Relaxed structures from a DFT study of Si on N's site at the intrinsic stacking fault on (111) in BN (F-43m)

They can include metastable forms and reference structures, such as a clean host or a free molecule. Learned potentials proposed many of the starting structures, and made any amorphous part.

A guest at one site (B132N131Si, charge -1), relaxed in r2SCAN:
264
Lattice="7.6573 -4.4209 0 0 8.8419 0 0 0 22.9619" pbc="T T T"
N 3.829 -2.211 1.544
N 6.382 -2.211 1.545
N 0.001 0 1.544
N 2.553 0 1.544
N 5.106 0 1.544
N 1.277 2.21 1.544
N 3.83 2.21 1.545
N 6.382 2.21 1.544
N 0.001 4.42 1.544
N 2.554 4.42 1.544
N 5.106 4.421 1.544
N 1.277 6.631 1.545
B 5.105 -2.947 2.065
B 1.277 -0.737 2.065
B 3.829 -0.737 2.065
B 6.382 -0.737 2.065
B 0.001 1.473 2.065
B 2.554 1.473 2.065
B 5.106 1.474 2.065
B 1.277 3.683 2.065
B 3.83 3.684 2.065
B 6.383 3.684 2.065
B 0.001 5.894 2.065
B 2.554 5.894 2.065
N 5.105 -2.947 3.621
N 1.277 -0.738 3.621
N 3.829 -0.737 3.619
N 6.381 -0.737 3.621
N 0.001 1.474 3.621
N 2.554 1.474 3.621
N 5.107 1.474 3.621
N 1.277 3.683 3.619
N 3.831 3.684 3.621
N 6.383 3.684 3.619
N 0.001 5.893 3.621
N 2.554 5.893 3.621
B 6.381 -3.684 4.143
B 2.553 -1.475 4.143
B 5.103 -1.472 4.143
B 1.277 0.737 4.144
B 3.83 0.737 4.143
B 6.382 0.737 4.145
B 0 2.947 4.143
B 2.554 2.947 4.143
B 5.109 2.949 4.143
B 1.277 5.154 4.143
B 3.83 5.157 4.145
B 0.001 7.367 4.143
N 6.38 -3.683 5.695
N 5.101 -1.471 5.695
N 7.656 -1.473 5.695
N 1.277 0.737 5.696
N 3.832 0.738 5.695
N 6.382 0.737 5.701
N 2.556 2.948 5.695
N 5.111 2.95 5.695
N 1.277 5.152 5.695
N 3.83 5.157 5.701
N 0.001 7.366 5.695
N 2.553 7.366 5.695
B 3.827 -2.21 6.225
B 6.374 -2.206 6.216
B 2.555 -0.001 6.22
B 5.104 0.002 6.225
B 1.277 2.212 6.22
B 3.838 2.215 6.216
B 6.385 2.211 6.225
B 0 4.418 6.225
B 2.554 4.418 6.225
B 5.108 4.423 6.225
B 7.656 4.42 6.22
B 1.277 6.622 6.216
N 6.367 -2.202 7.758
N 2.558 -0.003 7.765
N 5.103 0.003 7.78
N 1.277 2.215 7.765
N 3.845 2.219 7.758
N 6.386 2.211 7.78
N -0.001 4.417 7.78
N 2.555 4.417 7.78
N 5.108 4.424 7.78
N 7.654 4.418 7.765
N 1.277 6.613 7.758
N 3.825 6.632 7.78
B 5.101 -2.943 8.304
B 7.636 -2.935 8.278
B 3.825 -0.734 8.309
B 6.376 -0.735 8.304
B 2.576 1.486 8.278
B 5.111 1.478 8.304
B 1.277 3.678 8.309
B 3.836 3.686 8.304
B 6.387 3.687 8.309
B 0.003 5.888 8.304
B 2.552 5.888 8.304
B 1.277 8.079 8.278
N 7.622 -2.927 9.794
N 2.589 1.494 9.794
N 1.277 8.063 9.794
N 5.098 -2.942 9.862
N 3.824 -0.734 9.87
N 6.373 -0.733 9.862
N 5.114 1.479 9.862
N 1.277 3.677 9.87
N 3.839 3.688 9.862
N 6.388 3.687 9.87
N 0.002 5.884 9.862
N 2.552 5.884 9.862
B 1.277 0.737 10.175
B 6.377 -3.673 10.395
B 5.098 -1.469 10.4
B 7.645 -1.475 10.395
B 3.835 0.748 10.395
B 6.382 0.737 10.395
B 2.566 2.946 10.395
B 5.114 2.952 10.4
B 1.277 5.148 10.4
B 3.83 5.157 10.395
B 0.009 7.357 10.395
B 2.546 7.357 10.395
N 5.097 -1.469 11.977
N 7.609 -1.414 11.981
Si 1.277 0.736 11.981
N 3.906 0.749 11.981
N 6.382 0.737 11.974
N 7.631 2.875 11.981
N 2.602 3.007 11.981
N 5.115 2.952 11.977
N 1.277 5.147 11.977
N 3.83 5.157 11.974
N 6.305 5.17 11.981
N 2.581 7.296 11.981
B 3.827 -0.735 12.506
B 6.364 -0.71 12.501
B 7.644 1.444 12.501
B 5.138 1.476 12.501
B 1.277 3.68 12.506
B 3.848 3.711 12.501
B 6.385 3.686 12.506
B 2.568 5.865 12.501
B 5.074 5.896 12.501
B 7.478 -2.843 12.591
B 2.734 1.578 12.591
B 1.277 7.896 12.591
N 3.823 -0.733 14.096
N 6.372 -0.728 14.096
N 5.119 1.477 14.096
N 7.655 1.46 14.096
N 1.277 3.676 14.096
N 3.84 3.693 14.096
N 6.389 3.688 14.096
N 2.557 5.881 14.096
N 5.093 5.898 14.096
N 7.614 -2.922 14.156
N 2.597 1.499 14.156
N 1.277 8.054 14.156
B 6.37 -3.677 14.632
B 5.099 -1.47 14.61
B 7.646 -1.467 14.632
B 1.277 0.737 14.616
B 3.842 0.744 14.632
B 6.382 0.737 14.616
B 2.566 2.954 14.632
B 5.113 2.951 14.61
B 1.277 5.149 14.61
B 3.83 5.157 14.616
B 0.001 7.354 14.632
B 2.553 7.354 14.632
N 5.106 -1.474 16.187
N 1.277 0.737 16.192
N 3.839 0.733 16.199
N 6.382 0.737 16.191
N 5.106 2.947 16.187
N 7.651 2.941 16.199
N -0.001 2.957 16.199
N 2.555 2.957 16.199
N 1.277 5.157 16.187
N 3.83 5.158 16.191
N 6.373 5.154 16.199
N 2.561 7.362 16.199
B 3.832 -2.212 16.706
B 6.38 -2.21 16.704
B 2.556 -0.002 16.703
B 5.109 -0.002 16.706
B 1.277 2.213 16.704
B 3.832 2.211 16.704
B 6.379 2.209 16.706
B 0.001 4.424 16.706
B 2.554 4.424 16.706
B 5.103 4.419 16.706
B 7.656 4.419 16.704
B 1.277 6.629 16.704
N 3.832 -2.212 18.274
N 6.382 -2.21 18.273
N 0 -0.001 18.273
N 2.554 -0.001 18.273
N 5.108 -0.002 18.274
N 1.277 2.211 18.273
N 3.83 2.211 18.273
N 6.38 2.209 18.274
N 0.001 4.423 18.274
N 2.553 4.423 18.274
N 5.104 4.419 18.274
N 1.277 6.63 18.273
B 5.106 -2.948 18.787
B 1.277 -0.737 18.785
B 3.831 -0.738 18.787
B 6.383 -0.737 18.787
B 0.001 1.473 18.785
B 2.554 1.473 18.785
B 5.106 1.473 18.787
B 1.277 3.685 18.787
B 3.829 3.684 18.787
B 6.381 3.683 18.787
B 0.001 5.895 18.787
B 2.554 5.895 18.787
N 5.106 -2.948 20.352
N 1.277 -0.737 20.351
N 3.83 -0.737 20.352
N 6.383 -0.737 20.352
N 0.001 1.473 20.351
N 2.554 1.473 20.351
N 5.106 1.473 20.352
N 1.277 3.684 20.352
N 3.829 3.684 20.352
N 6.382 3.684 20.352
N 0.001 5.895 20.352
N 2.554 5.895 20.352
B 6.382 -3.684 20.868
B 2.554 -1.474 20.868
B 5.106 -1.474 20.868
B 1.277 0.737 20.867
B 3.83 0.736 20.868
B 6.382 0.737 20.868
B 0.001 2.947 20.868
B 2.553 2.947 20.868
B 5.106 2.947 20.868
B 1.277 5.158 20.868
B 3.83 5.158 20.868
B 0.001 7.368 20.868
N 6.382 -3.684 22.43
N 2.553 -1.474 22.43
N 5.106 -1.474 22.43
N 1.277 0.737 22.429
N 3.83 0.737 22.43
N 6.382 0.737 22.43
N 0.001 2.947 22.43
N 2.553 2.947 22.43
N 5.106 2.947 22.43
N 1.277 5.157 22.43
N 3.83 5.157 22.43
N 0.001 7.368 22.43
B 3.83 -2.211 22.948
B 6.382 -2.211 22.948
B 0.001 0 22.948
B 2.553 0 22.948
B 5.106 0 22.948
B 1.277 2.21 22.948
B 3.83 2.21 22.948
B 6.382 2.21 22.948
B 0.001 4.421 22.948
B 2.554 4.421 22.948
B 5.106 4.421 22.948
B 1.277 6.631 22.948

A guest at one site (B132N131Si, charge -1), relaxed in r2SCAN:
264
Lattice="7.6573 -4.4209 0 0 8.8419 0 0 0 22.9619" pbc="T T T"
N 3.829 -2.211 1.552
N 6.382 -2.211 1.552
N 0.001 -0.001 1.551
N 2.553 0 1.552
N 5.106 -0.001 1.551
N 1.277 2.21 1.552
N 3.829 2.21 1.552
N 6.382 2.21 1.552
N 0.001 4.42 1.552
N 2.553 4.42 1.551
N 5.105 4.42 1.552
N 1.277 6.631 1.552
B 5.105 -2.948 2.07
B 1.277 -0.737 2.07
B 3.829 -0.737 2.07
B 6.382 -0.737 2.07
B 0.001 1.473 2.07
B 2.553 1.473 2.07
B 5.105 1.473 2.07
B 1.277 3.683 2.07
B 3.829 3.683 2.07
B 6.382 3.684 2.07
B 0.001 5.894 2.07
B 2.553 5.894 2.07
N 5.105 -2.948 3.628
N 1.277 -0.737 3.628
N 3.829 -0.737 3.628
N 6.381 -0.737 3.628
N 0.001 1.473 3.628
N 2.553 1.473 3.629
N 5.105 1.473 3.628
N 1.277 3.683 3.628
N 3.829 3.683 3.628
N 6.382 3.684 3.628
N 0.001 5.894 3.628
N 2.553 5.894 3.628
B 6.382 -3.685 4.149
B 2.553 -1.475 4.149
B 5.105 -1.474 4.149
B 1.277 0.736 4.149
B 3.829 0.736 4.149
B 6.381 0.736 4.149
B 0 2.947 4.149
B 2.553 2.947 4.149
B 5.106 2.947 4.149
B 1.277 5.157 4.149
B 3.829 5.157 4.149
B 0.001 7.368 4.149
N 6.382 -3.684 5.704
N 5.105 -1.474 5.704
N 1.277 0.736 5.704
N 3.829 0.736 5.704
N 6.381 0.737 5.704
N 0 2.947 5.704
N 2.553 2.947 5.704
N 5.106 2.947 5.704
N 1.276 5.157 5.704
N 3.83 5.157 5.704
N 0.001 7.368 5.704
N 2.553 7.366 5.704
B 6.38 -2.21 6.227
B 0.001 -0.001 6.228
B 2.553 -0.002 6.227
B 5.105 -0.001 6.228
B 7.656 0 6.227
B 1.276 2.21 6.227
B 3.83 2.21 6.227
B 6.383 2.211 6.227
B 2.553 4.42 6.228
B 5.107 4.421 6.227
B 1.277 6.629 6.227
B 3.829 6.629 6.227
N 6.379 -2.209 7.779
N 2.553 -0.004 7.777
N 5.106 -0.001 7.781
N 7.655 0.001 7.779
N 1.274 2.211 7.777
N 3.832 2.211 7.777
N 6.384 2.211 7.779
N 2.553 4.421 7.781
N 5.108 4.422 7.779
N 1.277 6.628 7.779
N 3.829 6.628 7.779
N 0 8.841 7.781
B 5.105 -2.948 8.306
B 7.654 -2.945 8.302
B 3.829 -0.743 8.302
B 6.381 -0.737 8.307
B 2.553 1.473 8.302
B 5.11 1.476 8.302
B 1.272 3.686 8.302
B 3.834 3.686 8.302
B 6.382 3.684 8.307
B 0.001 5.894 8.306
B 2.553 5.893 8.307
B 1.277 8.099 8.302
N 7.648 -2.946 9.848
N 3.832 -0.747 9.848
N 2.553 1.473 9.84
N 5.115 1.475 9.848
N 1.27 3.691 9.848
N 3.836 3.691 9.848
N 1.274 8.095 9.848
N 5.105 -2.948 9.861
N 6.382 -0.738 9.863
N 6.381 3.683 9.863
N 0.001 5.894 9.861
N 2.553 5.895 9.863
B 2.553 -1.472 10.394
B 5.108 -1.477 10.393
B 1.255 0.724 10.364
B 3.851 0.724 10.364
B 6.386 0.735 10.393
B 0.002 2.946 10.394
B 5.104 2.946 10.394
B 7.655 2.944 10.393
B 2.553 2.971 10.364
B 1.276 5.161 10.393
B 3.83 5.161 10.393
B 6.378 5.156 10.393
N 1.243 0.717 11.895
N 3.863 0.717 11.895
N 2.553 2.986 11.895
N 2.553 -1.47 11.968
N 5.113 -1.48 11.962
N 6.39 0.733 11.962
N 0.005 2.944 11.968
N 5.101 2.944 11.968
N 7.651 2.941 11.962
N 1.276 5.166 11.962
N 3.83 5.166 11.962
N 6.373 5.154 11.962
B 2.553 1.473 12.292
B 7.654 -2.959 12.497
B 5.105 -2.948 12.501
B 3.841 -0.736 12.497
B 6.388 -0.741 12.502
B 5.11 1.462 12.497
B 1.285 3.693 12.497
B 3.822 3.693 12.497
B 6.375 3.68 12.502
B 0.001 5.894 12.501
B 2.553 5.902 12.502
B 1.265 8.106 12.497
N 7.582 -2.96 14.081
N 5.105 -2.948 14.08
N 3.878 -0.797 14.081
N 6.39 -0.742 14.078
Si 2.553 1.473 14.095
N 5.182 1.461 14.081
N 6.373 3.678 14.078
N 1.249 3.756 14.081
N 3.857 3.756 14.081
N 0.001 5.894 14.08
N 2.553 5.904 14.078
N 1.228 8.045 14.081
B 2.553 -1.471 14.6
B 5.124 -1.499 14.6
B 6.412 0.732 14.6
B 0.003 2.945 14.6
B 5.103 2.945 14.6
B 7.639 2.922 14.6
B 1.265 5.185 14.6
B 3.841 5.185 14.6
B 6.351 5.153 14.6
B 1.096 0.632 14.691
B 4.01 0.632 14.691
B 2.553 3.155 14.691
N 2.553 -1.471 16.176
N 5.116 -1.481 16.185
N 1.231 0.71 16.247
N 3.875 0.71 16.247
N 6.393 0.73 16.185
N 0.004 2.945 16.176
N 5.102 2.945 16.176
N 7.647 2.94 16.185
N 2.553 3 16.247
N 1.276 5.17 16.185
N 3.83 5.17 16.185
N 6.37 5.151 16.185
B 3.833 -2.207 16.695
B 6.384 -2.217 16.695
B 2.553 -0.003 16.705
B 5.124 -0.011 16.731
B 1.274 2.211 16.705
B 3.832 2.211 16.705
B 6.38 2.204 16.695
B 0.007 4.421 16.695
B 2.553 4.441 16.731
B 5.099 4.421 16.695
B 7.64 4.41 16.731
B 1.273 6.635 16.695
N 3.83 -2.207 18.272
N 6.385 -2.214 18.272
N 2.553 -0.004 18.28
N 5.121 -0.01 18.293
N 1.274 2.211 18.28
N 3.832 2.211 18.28
N 6.379 2.207 18.272
N 0.005 4.419 18.272
N 2.553 4.439 18.293
N 5.101 4.419 18.272
N 7.642 4.411 18.293
N 1.276 6.635 18.272
B 7.656 -2.951 18.791
B 5.105 -2.948 18.783
B 3.833 -0.738 18.791
B 6.389 -0.742 18.793
B 2.553 1.473 18.786
B 5.108 1.47 18.791
B 1.278 3.687 18.791
B 3.828 3.687 18.791
B 6.374 3.679 18.793
B 0.001 5.894 18.783
B 2.553 5.902 18.793
B 1.273 8.104 18.791
N 5.105 -2.948 20.354
N 3.83 -0.738 20.359
N 6.387 -0.74 20.36
N 0 1.472 20.359
N 2.553 1.473 20.357
N 5.106 1.472 20.359
N 1.277 3.684 20.359
N 3.829 3.684 20.359
N 6.377 3.681 20.36
N 0.001 5.894 20.354
N 2.553 5.9 20.36
N 1.276 8.104 20.359
B 2.553 -1.473 20.874
B 5.107 -1.475 20.87
B 1.277 0.736 20.871
B 3.829 0.736 20.871
B 6.383 0.735 20.87
B 0.002 2.946 20.874
B 2.553 2.947 20.871
B 5.104 2.946 20.874
B 7.657 2.946 20.87
B 1.277 5.159 20.87
B 3.829 5.159 20.87
B 6.38 5.156 20.87
N 2.553 -1.473 22.438
N 5.106 -1.475 22.436
N 1.277 0.736 22.436
N 3.829 0.736 22.436
N 6.382 0.736 22.436
N 0.001 2.946 22.438
N 2.553 2.947 22.436
N 5.105 2.946 22.438
N 1.277 5.158 22.436
N 3.829 5.158 22.436
N 6.381 5.157 22.436
N 0 7.367 22.436
B 3.829 -2.211 22.952
B 6.382 -2.211 22.952
B 0 -0.001 22.951
B 2.553 0 22.952
B 5.106 -0.001 22.951
B 1.277 2.21 22.952
B 3.829 2.21 22.952
B 6.381 2.21 22.952
B 0.001 4.42 22.952
B 2.553 4.421 22.951
B 5.105 4.42 22.952
B 1.277 6.631 22.952

A guest at one site (B132N131Si, charge -1), relaxed in r2SCAN:
264
Lattice="7.6573 -4.4209 0 0 8.8419 0 0 0 22.9619" pbc="T T T"
N 3.829 -2.212 1.537
N 6.381 -2.21 1.537
N 0.001 0 1.535
N 2.553 0 1.537
N 5.104 0 1.535
N 1.276 2.211 1.537
N 3.829 2.211 1.537
N 6.382 2.211 1.537
N -0.001 4.421 1.537
N 2.553 4.42 1.535
N 5.106 4.421 1.537
N 1.277 6.63 1.537
B 5.105 -2.947 2.061
B 1.277 -0.738 2.06
B 3.829 -0.738 2.06
B 6.379 -0.735 2.059
B 0 1.474 2.06
B 2.553 1.474 2.061
B 5.106 1.474 2.06
B 1.276 3.684 2.06
B 3.83 3.684 2.06
B 6.384 3.686 2.059
B 0 5.895 2.061
B 2.553 5.892 2.059
N 5.105 -2.947 3.617
N 7.656 -2.946 3.611
N 3.829 -0.739 3.611
N 6.377 -0.734 3.611
N 2.553 1.474 3.613
N 5.107 1.475 3.611
N 1.275 3.685 3.611
N 3.831 3.685 3.611
N 6.386 3.687 3.611
N 0 5.895 3.617
N 2.553 5.889 3.611
N 1.277 8.103 3.611
B 6.383 -3.682 4.141
B 5.103 -1.473 4.141
B 7.65 -1.469 4.132
B 1.275 0.736 4.138
B 3.831 0.736 4.138
B 6.38 0.738 4.141
B 2.553 2.949 4.138
B 5.113 2.952 4.132
B 1.276 5.155 4.141
B 3.83 5.155 4.141
B 0.003 7.369 4.141
B 2.553 7.359 4.132
N 6.383 -3.681 5.696
N 5.102 -1.474 5.696
N 7.642 -1.465 5.674
N 1.272 0.734 5.683
N 3.834 0.734 5.683
N 6.38 0.74 5.696
N 2.553 2.953 5.683
N 5.12 2.956 5.674
N 1.275 5.155 5.696
N 3.831 5.155 5.696
N 0.004 7.368 5.696
N 2.553 7.351 5.674
B 6.377 -2.207 6.221
B 0.003 0.002 6.224
B 2.553 -0.026 6.196
B 5.102 0.002 6.224
B 7.652 0.002 6.221
B 1.254 2.224 6.196
B 3.852 2.224 6.196
B 6.385 2.214 6.221
B 2.553 4.418 6.224
B 5.111 4.423 6.221
B 1.278 6.626 6.221
B 3.828 6.626 6.221
N 2.553 -0.044 7.714
N 1.239 2.232 7.714
N 3.867 2.232 7.714
N 6.375 -2.207 7.779
N 0.001 0 7.785
N 5.104 0 7.785
N 7.652 0.004 7.779
N 6.388 2.214 7.779
N 2.553 4.42 7.785
N 5.111 4.425 7.779
N 1.276 6.624 7.779
N 3.83 6.624 7.779
B 2.553 1.474 8.086
B 5.105 -2.947 8.307
B 7.651 -2.945 8.308
B 3.83 -0.743 8.308
B 6.381 -0.737 8.312
B 5.111 1.476 8.308
B 1.272 3.688 8.308
B 3.834 3.688 8.308
B 6.382 3.684 8.312
B 0 5.895 8.307
B 2.553 5.894 8.312
B 1.275 8.099 8.308
N 7.581 -2.952 9.882
N 5.105 -2.947 9.873
N 3.871 -0.801 9.882
N 6.387 -0.74 9.877
Si 2.553 1.474 9.876
N 5.182 1.469 9.882
N 6.376 3.681 9.877
N 1.242 3.753 9.882
N 3.864 3.753 9.882
N 0 5.895 9.873
N 2.553 5.9 9.877
N 1.234 8.041 9.882
B 5.12 -1.501 10.397
B 7.656 -1.473 10.406
B 6.412 0.738 10.397
B 5.107 2.948 10.406
B 7.643 2.92 10.397
B 1.26 5.184 10.397
B 3.845 5.184 10.397
B 6.351 5.159 10.397
B 2.553 7.366 10.406
B 1.096 0.632 10.481
B 4.01 0.632 10.481
B 2.553 3.156 10.481
N 2.553 -1.467 11.995
N 5.114 -1.483 11.993
N 6.394 0.733 11.993
N 0.006 2.944 11.995
N 5.1 2.944 11.995
N 7.648 2.938 11.993
N 1.273 5.17 11.993
N 3.832 5.17 11.993
N 6.369 5.154 11.993
N 1.233 0.711 12.05
N 3.873 0.711 12.05
N 2.553 2.998 12.05
B 7.646 -2.954 12.534
B 5.105 -2.947 12.517
B 3.841 -0.743 12.534
B 6.388 -0.741 12.513
B 2.553 1.474 12.516
B 5.117 1.467 12.534
B 1.277 3.698 12.534
B 3.829 3.698 12.534
B 6.375 3.68 12.513
B 0 5.895 12.517
B 2.553 5.902 12.513
B 1.265 8.098 12.534
N 5.105 -2.947 14.104
N 7.65 -2.944 14.113
N 3.83 -0.746 14.113
N 6.38 -0.736 14.102
N 2.553 1.474 14.106
N 5.113 1.477 14.113
N 1.269 3.689 14.113
N 3.836 3.689 14.113
N 6.383 3.685 14.102
N 0 5.895 14.104
N 2.553 5.893 14.102
N 1.276 8.096 14.113
B 6.38 -3.684 14.621
B 5.106 -1.476 14.621
B 7.653 -1.471 14.624
B 1.275 0.736 14.62
B 3.83 0.736 14.62
B 6.383 0.737 14.621
B 2.553 2.949 14.62
B 5.11 2.95 14.624
B 1.275 5.159 14.621
B 3.83 5.159 14.621
B 0 7.366 14.621
B 2.553 7.363 14.624
N 5.107 -1.474 16.189
N 7.656 -1.473 16.191
N 1.276 0.736 16.188
N 3.83 0.736 16.188
N 6.383 0.736 16.189
N 2.553 2.948 16.188
N 5.107 2.948 16.191
N 7.656 2.946 16.189
N 1.277 5.159 16.189
N 3.829 5.159 16.189
N 6.38 5.157 16.189
N 2.553 7.367 16.191
B 3.829 -2.211 16.703
B 6.381 -2.211 16.703
B 0 0 16.702
B 2.553 0 16.702
B 5.106 0 16.702
B 1.276 2.211 16.702
B 3.829 2.211 16.702
B 6.382 2.21 16.703
B 0.001 4.421 16.703
B 2.553 4.422 16.702
B 5.105 4.421 16.703
B 1.276 6.631 16.703
N 3.829 -2.21 18.268
N 6.381 -2.211 18.268
N 0 0 18.268
N 2.553 0 18.267
N 5.105 0 18.268
N 1.277 2.21 18.267
N 3.829 2.21 18.267
N 6.381 2.21 18.268
N 0.001 4.421 18.268
N 2.553 4.421 18.268
N 5.105 4.421 18.268
N 1.276 6.631 18.268
B 5.105 -2.947 18.784
B 1.277 -0.737 18.783
B 3.829 -0.737 18.783
B 6.382 -0.737 18.784
B 0 1.474 18.783
B 2.553 1.474 18.783
B 5.105 1.474 18.783
B 1.277 3.684 18.783
B 3.829 3.684 18.783
B 6.381 3.684 18.784
B 0 5.895 18.784
B 2.553 5.895 18.784
N 5.105 -2.947 20.346
N 1.277 -0.737 20.346
N 3.829 -0.737 20.346
N 6.381 -0.737 20.346
N 0 1.474 20.346
N 2.553 1.474 20.345
N 5.105 1.474 20.346
N 1.277 3.684 20.346
N 3.829 3.684 20.346
N 6.381 3.684 20.346
N 0 5.895 20.346
N 2.553 5.894 20.346
B 6.381 -3.684 20.864
B 2.553 -1.474 20.864
B 5.105 -1.474 20.864
B 1.277 0.737 20.864
B 3.829 0.737 20.864
B 6.381 0.737 20.864
B 0 2.947 20.864
B 2.553 2.947 20.864
B 5.105 2.947 20.864
B 1.277 5.158 20.864
B 3.829 5.158 20.864
B 0 7.368 20.864
N 6.382 -3.684 22.422
N 2.553 -1.474 22.423
N 5.105 -1.474 22.422
N 1.277 0.737 22.422
N 3.829 0.737 22.422
N 6.381 0.737 22.422
N 0 2.947 22.423
N 2.553 2.947 22.422
N 5.105 2.947 22.423
N 1.276 5.157 22.422
N 3.829 5.157 22.422
N 0.001 7.368 22.422
B 3.829 -2.211 22.943
B 6.381 -2.21 22.943
B 0.001 0 22.943
B 2.553 0 22.943
B 5.105 0 22.943
B 1.277 2.21 22.943
B 3.829 2.21 22.943
B 6.382 2.211 22.943
B 0 4.421 22.943
B 2.553 4.42 22.943
B 5.106 4.421 22.943
B 1.277 6.631 22.943
